Relaxed surfaces of Sr2Pd2Au15 (R-3m)

Miller indices refer to the conventional cell with roughly a = 9.7 Å, c = 14.1 Å. A slab's termination, or an adsorbate's site, needn't be the most stable one. Unless it was free, the lattice is the bulk crystal's, which may come from another functional.

A (10-11) slab with S added as an adsorbate (30 Au, 4 Pd, 1 S and 4 Sr atoms), relaxed in RPBE with the first 19 atoms held:
39
Lattice="7.3875 0 0 -0.8918 7.3334 0 0 0 29.5736" pbc="T T F"
Au 2.075 4.705 6.868
Au 2.561 2.042 7.565
Au 4.778 4.545 7.565
Au -0.006 3.232 7.771
Au 3.286 6.949 7.771
Sr -0.427 6.922 7.912
Au 5.136 1.994 8.893
Au 2.845 0.726 10.066
Au 6.118 4.422 10.066
Sr 2.55 4.285 10.189
Au 0.158 1.816 10.437
Au 4.712 6.957 10.437
Au 0.084 6.469 11.493
Pd 4.703 2.377 11.901
Au 1.91 1.58 12.617
Au 0.158 3.772 12.617
Au 5.158 5.247 12.617
Au 2.77 6.721 12.617
Pd 6.504 0.782 13.333
Au 2.834 4.009 13.718
Au 5.555 3.461 14.75
Au 3.567 1.293 14.888
Sr 0.341 6.158 15.053
Au 0.943 2.46 15.166
Au 4.185 6.009 15.179
Au 6.037 1.127 16.22
Au 6.872 3.625 17.342
Au 2.833 7.184 17.373
Au 1.106 1.004 17.63
Sr 3.387 3.536 17.576
Au 5.633 6.144 17.733
Au 1.041 5.564 18.826
Pd 5.607 1.584 19.044
Au 2.889 1.143 19.871
Au 0.789 2.835 19.851
Au 5.829 4.252 19.98
Au 3.55 6.196 19.983
Pd 0.204 0.024 20.229
S 5.33 5.992 21.53

A (10-11) slab (30 Au, 4 Pd and 4 Sr atoms), relaxed in r2SCAN with the first 19 atoms held:
38
Lattice="7.2448 0 0 -0.8777 7.1914 0 0 0 29.2977" pbc="T T F"
Au 2.014 4.631 6.891
Au 2.515 2.019 7.55
Au 4.668 4.451 7.55
Au -0.013 3.162 7.758
Sr -0.433 6.797 7.836
Au 3.227 6.821 7.758
Au 5.026 1.965 8.852
Au 2.778 0.718 9.991
Au 5.991 4.347 9.991
Sr 2.486 4.213 10.111
Au 0.15 1.787 10.358
Au 4.612 6.826 10.358
Au 0.078 6.345 11.394
Pd 4.606 2.336 11.795
Au 1.867 1.554 12.497
Au 0.15 3.706 12.497
Au 5.05 5.15 12.497
Au 2.706 6.594 12.497
Pd 6.373 0.772 13.198
Au 2.78 3.953 13.576
Au 3.569 1.33 14.659
Au 5.479 3.488 14.659
Sr 0.378 6.079 14.858
Au 0.949 2.405 14.983
Au 4.094 5.958 14.983
Au 5.91 1.182 16.07
Au -0.324 3.622 17.133
Au 2.733 7.074 17.133
Au 1.082 0.997 17.385
Sr 3.345 3.453 17.403
Au 5.508 5.996 17.385
Au 1.178 5.371 18.782
Pd 5.404 1.63 18.883
Au 2.779 0.959 19.634
Au 5.751 4.316 19.634
Au 0.704 2.686 19.65
Au 3.786 6.167 19.65
Pd -0.771 7.097 19.741

A (10-11) slab with O added as an adsorbate (30 Au, 1 O, 4 Pd and 4 Sr atoms), relaxed in r2SCAN with the first 19 atoms held:
39
Lattice="7.2448 0 0 -0.8777 7.1914 0 0 0 29.2977" pbc="T T F"
Pd -0.769 7.095 7.029
Au 0.705 2.691 7.137
Au 3.781 6.165 7.137
Au 2.785 0.966 7.15
Au 5.745 4.31 7.15
Pd 5.412 1.623 7.912
Au 1.172 5.377 8.024
Au 1.085 0.994 9.388
Sr 3.348 3.45 9.395
Au 5.512 5.994 9.388
Au -0.335 3.614 9.661
Au 2.739 7.086 9.661
Au 5.928 1.166 10.726
Au 0.956 2.391 11.795
Au 4.11 5.953 11.795
Sr 0.37 6.087 11.915
Au 3.584 1.322 12.162
Au 5.489 3.473 12.162
Au 2.778 3.955 13.198
Pd 6.347 0.749 13.573
Au 1.824 1.473 14.272
Au 0.158 3.662 14.256
Au 5.056 5.168 14.331
Au 2.777 6.613 14.33
Pd 4.529 2.332 14.9
Au 0.106 6.236 15.443
Au -0.002 1.551 16.313
Au 2.809 0.642 16.739
Sr 2.377 4.049 16.693
Au 6.063 4.107 16.712
Au 4.599 6.472 16.783
Au 5.024 1.816 17.899
Au 0.012 2.91 18.942
Au 4.601 4.355 19.059
Au 3.114 6.733 19.066
Au 2.625 2.026 19.209
Sr -0.416 6.805 19.279
Au 1.916 4.381 20.054
O 1.501 6.349 20.463

A (10-11) slab with O added as an adsorbate (30 Au, 1 O, 4 Pd and 4 Sr atoms), relaxed in r2SCAN with the first 19 atoms held:
39
Lattice="7.2448 0 0 -0.8777 7.1914 0 0 0 29.2977" pbc="T T F"
Au 2.014 4.631 6.891
Au 2.515 2.019 7.55
Au 4.668 4.451 7.55
Au -0.013 3.162 7.758
Sr -0.433 6.797 7.836
Au 3.227 6.821 7.758
Au 5.026 1.965 8.852
Au 2.778 0.718 9.991
Au 5.991 4.347 9.991
Sr 2.486 4.213 10.111
Au 0.15 1.787 10.358
Au 4.612 6.826 10.358
Au 0.078 6.345 11.394
Pd 4.606 2.336 11.795
Au 1.867 1.554 12.497
Au 0.15 3.706 12.497
Au 5.05 5.15 12.497
Au 2.706 6.594 12.497
Pd 6.373 0.772 13.198
Au 2.786 3.947 13.574
Au 3.548 1.331 14.672
Au 5.476 3.508 14.672
Sr 0.367 6.089 14.87
Au 0.954 2.41 14.998
Au 4.09 5.953 14.998
Au 5.911 1.181 16.024
Au -0.327 3.667 17.116
Au 2.687 7.072 17.116
Au 1.027 0.996 17.441
Sr 3.279 3.511 17.423
Au 5.503 6.051 17.441
Pd 5.575 1.478 18.823
Au 1.091 5.449 18.79
O 4.135 2.753 19.469
Au 2.712 0.98 19.689
Au 0.681 2.76 19.656
Au 5.723 4.381 19.689
Au 3.71 6.181 19.656
Pd -0.744 7.073 19.899

A (10-11) slab (30 Au, 4 Pd and 4 Sr atoms), relaxed in r2SCAN with the first 19 atoms held:
38
Lattice="7.2448 0 0 -0.8777 7.1914 0 0 0 29.2977" pbc="T T F"
Pd -0.769 7.095 7.029
Au 0.705 2.691 7.137
Au 3.781 6.165 7.137
Au 2.785 0.966 7.15
Au 5.745 4.31 7.15
Pd 5.412 1.623 7.912
Au 1.172 5.377 8.024
Au 1.085 0.994 9.388
Sr 3.348 3.45 9.395
Au 5.512 5.994 9.388
Au -0.335 3.614 9.661
Au 2.739 7.086 9.661
Au 5.928 1.166 10.726
Au 0.956 2.391 11.795
Au 4.11 5.953 11.795
Sr 0.37 6.087 11.915
Au 3.584 1.322 12.162
Au 5.489 3.473 12.162
Au 2.778 3.955 13.198
Pd 6.378 0.768 13.595
Au 1.848 1.53 14.294
Au 0.159 3.691 14.288
Au 5.068 5.165 14.294
Au 2.722 6.588 14.281
Pd 4.584 2.346 14.947
Au 0.108 6.311 15.438
Au 0.137 1.753 16.447
Au 4.638 6.839 16.441
Au 2.857 0.691 16.745
Sr 2.514 4.184 16.707
Au 6.009 4.26 16.746
Au 5.033 1.944 17.976
Sr -0.377 6.732 18.927
Au 0.007 3.147 19.029
Au 3.23 6.784 19.024
Au 2.5 1.968 19.204
Au 4.703 4.45 19.214
Au 2.057 4.578 19.914

A (10-11) slab with OH added as an adsorbate (30 Au, 1 H, 1 O, 4 Pd and 4 Sr atoms), relaxed in r2SCAN with the first 19 atoms held:
40
Lattice="7.2448 0 0 -0.8777 7.1914 0 0 0 29.2977" pbc="T T F"
Pd -0.769 7.095 7.029
Au 0.705 2.691 7.137
Au 3.781 6.165 7.137
Au 2.785 0.966 7.15
Au 5.745 4.31 7.15
Pd 5.412 1.623 7.912
Au 1.172 5.377 8.024
Au 1.085 0.994 9.388
Sr 3.348 3.45 9.395
Au 5.512 5.994 9.388
Au -0.335 3.614 9.661
Au 2.739 7.086 9.661
Au 5.928 1.166 10.726
Au 0.956 2.391 11.795
Au 4.11 5.953 11.795
Sr 0.37 6.087 11.915
Au 3.584 1.322 12.162
Au 5.489 3.473 12.162
Au 2.778 3.955 13.198
Pd 6.357 0.788 13.596
Au 1.86 1.549 14.302
Au 0.148 3.697 14.289
Au 5.056 5.16 14.296
Au 2.716 6.601 14.294
Pd 4.589 2.346 14.999
Au 0.094 6.331 15.41
Au 0.124 1.767 16.42
Au 4.623 6.843 16.422
Sr 2.469 4.229 16.703
Au 2.793 0.698 16.797
Au 6.008 4.321 16.777
Au 5.051 1.94 17.926
Au 0.02 3.162 18.984
Au 3.252 6.777 18.983
Au 2.58 2.152 19.164
Au 4.581 4.383 19.176
Sr -0.507 6.87 19.15
Au 1.993 4.637 20.103
O 0.589 6.119 21.021
H 0.969 6.372 21.865

A (10-11) slab with OH added as an adsorbate (30 Au, 1 H, 1 O, 4 Pd and 4 Sr atoms), relaxed in r2SCAN with the first 19 atoms held:
40
Lattice="7.2448 0 0 -0.8777 7.1914 0 0 0 29.2977" pbc="T T F"
Pd -0.769 7.095 7.029
Au 0.705 2.691 7.137
Au 3.781 6.165 7.137
Au 2.785 0.966 7.15
Au 5.745 4.31 7.15
Pd 5.412 1.623 7.912
Au 1.172 5.377 8.024
Au 1.085 0.994 9.388
Sr 3.348 3.45 9.395
Au 5.512 5.994 9.388
Au -0.335 3.614 9.661
Au 2.739 7.086 9.661
Au 5.928 1.166 10.726
Au 0.956 2.391 11.795
Au 4.11 5.953 11.795
Sr 0.37 6.087 11.915
Au 3.584 1.322 12.162
Au 5.489 3.473 12.162
Au 2.778 3.955 13.198
Pd 6.373 0.758 13.593
Au 1.838 1.518 14.28
Au 0.148 3.677 14.296
Au 5.061 5.164 14.306
Au 2.738 6.594 14.287
Pd 4.575 2.34 14.912
Au 0.109 6.288 15.415
Au 0.093 1.707 16.399
Au 4.639 6.776 16.534
Au 2.839 0.688 16.714
Sr 2.503 4.161 16.725
Au 5.999 4.265 16.761
Au 4.997 1.947 17.929
Au 0.053 3.042 18.963
Au 3.112 6.767 18.982
Sr -0.371 6.75 19.126
Au 2.542 1.988 19.214
Au 4.75 4.331 19.263
Au 2.032 4.563 19.922
O 5.393 6.054 20.69
H 4.851 5.995 21.478

A (01-11) slab (60 Au, 8 Pd and 8 Sr atoms), relaxed in r2SCAN with the first 34 atoms held:
76
Lattice="9.6049 0 0 -4.8025 16.2728 0 0 0 24.7983" pbc="T T F"
Pd 0 10.841 10.573
Au 3.366 1.317 11.031
Au 6.239 1.317 11.031
Au -2.424 9.114 11.174
Au 2.424 9.114 11.174
Sr 0 1.168 11.272
Au 2.401 3.884 11.275
Au 7.204 3.884 11.275
Sr 4.802 6.601 11.277
Au -2.874 12.021 11.275
Au 2.874 12.021 11.275
Au -2.424 14.927 11.375
Au 2.424 14.927 11.375
Au -1.437 6.451 11.519
Au 1.437 6.451 11.519
Pd 0 13.201 11.976
Au 4.802 13.85 12.332
Au 0 8.6 12.466
Au 4.802 3.35 12.6
Pd 0 3.999 12.956
Au -1.437 10.749 13.414
Au 1.437 10.749 13.414
Au 2.424 2.273 13.557
Au 7.181 2.273 13.557
Au 2.874 5.179 13.658
Au 6.731 5.179 13.658
Sr 4.802 10.6 13.655
Au -2.401 13.316 13.658
Au 2.401 13.316 13.658
Sr 0 16.032 13.66
Au 2.424 8.086 13.758
Au 7.181 8.086 13.758
Au -3.366 15.883 13.902
Au 3.366 15.883 13.902
Au 4.802 5.995 8.056
Au 0 0.906 8.22
Pd 4.802 1.316 8.599
Au 3.238 8.121 8.689
Au 6.366 8.121 8.689
Au 2.154 2.594 8.771
Au 7.451 2.594 8.771
Au -2.43 16.002 8.778
Au 2.43 16.002 8.778
Au -2.251 10.679 8.868
Au 2.251 10.679 8.868
Au 2.364 5.462 8.965
Au 7.241 5.462 8.965
Sr 0 8.029 8.959
Sr 4.802 13.637 9.01
Au -1.455 13.231 9.149
Au 1.455 13.231 9.149
Pd 4.802 3.752 9.699
Au 0 4.352 9.86
Au 4.802 10.212 10.113
Au 0 15.34 10.115
Pd 0 6.261 14.543
Au 0 1.864 14.841
Au 4.802 6.972 14.827
Au 0 12.826 15.085
Pd 4.802 13.39 15.233
Au 1.458 3.982 15.78
Au 8.147 3.982 15.78
Sr 4.802 3.556 15.918
Sr 0 9.171 15.941
Au -2.607 11.703 15.917
Au 2.607 11.703 15.917
Au 2.445 1.166 16.142
Au 7.16 1.166 16.142
Au 2.303 6.541 16.089
Au 7.302 6.541 16.089
Au 3.371 9.141 16.19
Au 6.234 9.141 16.19
Au -2.172 14.552 16.16
Au 2.172 14.552 16.16
Pd 4.802 15.848 16.317
Au 0 16.221 16.708

A (01-11) slab (60 Au, 8 Pd and 8 Sr atoms), relaxed in r2SCAN with the first 38 atoms held:
76
Lattice="9.6049 0 0 -4.8025 16.2728 0 0 0 24.7983" pbc="T T F"
Au 4.802 5.995 6.806
Au 0 0.906 6.97
Pd 4.802 1.316 7.349
Au 3.238 8.121 7.439
Au 6.366 8.121 7.439
Au 2.154 2.594 7.521
Au 7.451 2.594 7.521
Au -2.43 16.002 7.528
Au 2.43 16.002 7.528
Au -2.251 10.679 7.618
Au 2.251 10.679 7.618
Au 2.364 5.462 7.715
Au 7.241 5.462 7.715
Sr 0 8.029 7.709
Sr 4.802 13.637 7.76
Au -1.455 13.231 7.899
Au 1.455 13.231 7.899
Pd 4.802 3.752 8.449
Au 0 4.352 8.61
Au 4.802 10.212 8.863
Au 0 15.34 8.865
Pd 0 10.841 9.323
Au 3.366 1.317 9.781
Au 6.239 1.317 9.781
Au -2.424 9.114 9.924
Au 2.424 9.114 9.924
Sr 0 1.168 10.022
Au 2.401 3.884 10.025
Au 7.204 3.884 10.025
Sr 4.802 6.601 10.027
Au -2.874 12.021 10.025
Au 2.874 12.021 10.025
Au -2.424 14.927 10.125
Au 2.424 14.927 10.125
Au -1.437 6.451 10.269
Au 1.437 6.451 10.269
Pd 0 13.201 10.726
Au 4.802 13.85 11.082
Au 0 8.575 11.275
Au 4.802 3.365 11.393
Pd 0 4.099 11.54
Au -1.4 10.784 12.14
Au 1.4 10.784 12.14
Au 2.44 2.267 12.292
Au 7.165 2.267 12.292
Sr 4.802 10.584 12.346
Au 2.934 5.206 12.433
Au 6.671 5.206 12.433
Au -2.322 13.342 12.422
Au 2.322 13.342 12.422
Sr 0 15.976 12.397
Au 2.455 8.04 12.467
Au 7.15 8.04 12.467
Au -3.372 15.911 12.562
Au 3.372 15.911 12.562
Pd 0 6.226 13.308
Au 0 1.91 13.507
Au 4.802 6.995 13.648
Pd 4.802 13.403 13.947
Au 0 12.866 13.955
Au 1.464 3.986 14.512
Au 8.141 3.986 14.512
Sr 4.802 3.525 14.689
Sr 0 9.175 14.668
Au -2.614 11.72 14.651
Au 2.614 11.72 14.651
Au 2.427 1.177 14.868
Au 7.178 1.177 14.868
Au 2.281 6.56 14.85
Au 7.324 6.56 14.85
Au 3.359 9.161 14.902
Au 6.246 9.161 14.902
Au -2.209 14.594 14.903
Au 2.209 14.594 14.903
Pd 4.802 15.883 14.987
Au 0 16.241 15.436

A (01-11) slab (60 Au, 8 Pd and 8 Sr atoms), relaxed in r2SCAN with the first 38 atoms held:
76
Lattice="9.6049 0 0 -4.8025 16.2728 0 0 0 24.7983" pbc="T T F"
Au 0 16.221 6.84
Pd 4.802 15.848 7.231
Au 2.445 1.166 7.406
Au 7.16 1.166 7.406
Au 3.371 9.141 7.358
Au 6.234 9.141 7.358
Au -2.172 14.552 7.388
Au 2.172 14.552 7.388
Au 2.303 6.541 7.459
Au 7.302 6.541 7.459
Sr 4.802 3.556 7.63
Sr 0 9.171 7.607
Au -2.607 11.703 7.631
Au 2.607 11.703 7.631
Au 1.458 3.982 7.769
Au 8.147 3.982 7.769
Pd 4.802 13.39 8.315
Au 0 12.826 8.463
Au 0 1.864 8.707
Au 4.802 6.972 8.721
Pd 0 6.261 9.005
Au -3.366 15.883 9.647
Au 3.366 15.883 9.647
Au 2.424 8.086 9.79
Au 7.181 8.086 9.79
Au 2.874 5.179 9.891
Au 6.731 5.179 9.891
Sr 4.802 10.6 9.893
Au -2.401 13.316 9.891
Au 2.401 13.316 9.891
Sr 0 16.032 9.888
Au 2.424 2.273 9.991
Au 7.181 2.273 9.991
Au -1.437 10.749 10.135
Au 1.437 10.749 10.135
Pd 0 3.999 10.592
Au 4.802 3.35 10.948
Au 0 8.6 11.082
Au 4.802 13.814 11.268
Pd 0 13.081 11.371
Au -1.402 6.412 11.99
Au 1.402 6.412 11.99
Au -2.451 14.936 12.153
Au 2.451 14.936 12.153
Sr 0 1.212 12.261
Au 2.346 3.856 12.295
Au 7.259 3.856 12.295
Sr 4.802 6.618 12.26
Au -2.432 9.156 12.345
Au 2.432 9.156 12.345
Au -2.889 12.004 12.308
Au 2.889 12.004 12.308
Au 3.372 1.28 12.429
Au 6.233 1.28 12.429
Pd 0 11.062 13.237
Au 0 15.266 13.33
Au 4.802 10.188 13.477
Pd 4.802 3.722 13.829
Au 0 4.295 13.787
Au -1.483 13.251 14.438
Au 1.483 13.251 14.438
Sr 0 8.054 14.543
Au 2.36 5.459 14.569
Au 7.245 5.459 14.569
Sr 4.802 13.645 14.569
Au -2.287 10.673 14.722
Au 2.287 10.673 14.722
Au 2.192 2.542 14.763
Au 7.413 2.542 14.763
Au 3.23 8.102 14.831
Au 6.375 8.102 14.831
Au -2.413 15.973 14.757
Au 2.413 15.973 14.757
Pd 4.802 1.253 14.861
Au 0 0.887 15.304
Au 4.802 5.979 15.465
